Relaxed crystal structures

Y2Co15Ni2 (R-3m), relaxed in r2SCAN:
{"group": "R-3m", "cell": {"a": 8.292, "c": 12.045}, "sites": [["Y", "6c", 0, 0, 0.3379], ["Ni", "6c", 0, 0, 0.0988], ["Co", "9d", 0.5, 0, 0.5], ["Co", "18f", 0.2863, 0, 0], ["Co", "18h", 0.5003, 0.4997, 0.156]]}

Y2Co15Cu2 (C2/m), relaxed in r2SCAN:
{"group": "C2/m", "cell": {"a": 9.403, "b": 8.471, "c": 6.155, "beta": 99.33}, "sites": [["Y", "4i", 0.3456, 0, 0.6659], ["Cu", "4i", 0.3504, 0, 0.1529], ["Co", "4i", 0.0961, 0, 0.9044], ["Co", "2c", 0, 0, 0.5], ["Co", "4e", 0.25, 0.25, 0], ["Co", "4g", 0, 0.276, 0], ["Co", "8j", 0.151, 0.145, 0.3], ["Co", "8j", 0.5952, 0.2571, 0.6567]]}

Y2Co15Cu2 (C2), relaxed in r2SCAN:
{"group": "C2", "cell": {"a": 9.35, "b": 8.278, "c": 6.32, "beta": 98.93}, "sites": [["Y", "4c", 0.3408, 0, 0.653], ["Cu", "4c", 0.5985, 0.2505, 0.6521], ["Co", "4c", 0.0943, 0.0004, 0.9045], ["Co", "4c", 0.3393, -0.0022, 0.1468], ["Co", "2b", 0, 0.0031, 0.5], ["Co", "4c", 0.2494, 0.2483, 0.0008], ["Co", "2a", 0, 0.3002, 0], ["Co", "2a", 0, 0.6985, 0], ["Co", "4c", 0.1398, 0.1464, 0.2869], ["Co", "4c", 0.1439, 0.8592, 0.2804], ["Co", "4c", 0.5965, 0.748, 0.6567]]}

Y2Co15Cu2 (C2/m), relaxed in r2SCAN:
{"group": "C2/m", "cell": {"a": 9.618, "b": 8.24, "c": 6.194, "beta": 100.41}, "sites": [["Y", "4i", 0.3427, 0, 0.6581], ["Cu", "4g", 0, 0.2955, 0], ["Co", "4i", 0.0945, 0, 0.9102], ["Co", "2c", 0, 0, 0.5], ["Co", "4e", 0.25, 0.25, 0], ["Co", "4i", 0.3409, 0, 0.1602], ["Co", "8j", 0.1458, 0.1437, 0.3004], ["Co", "8j", 0.5924, 0.253, 0.6593]]}
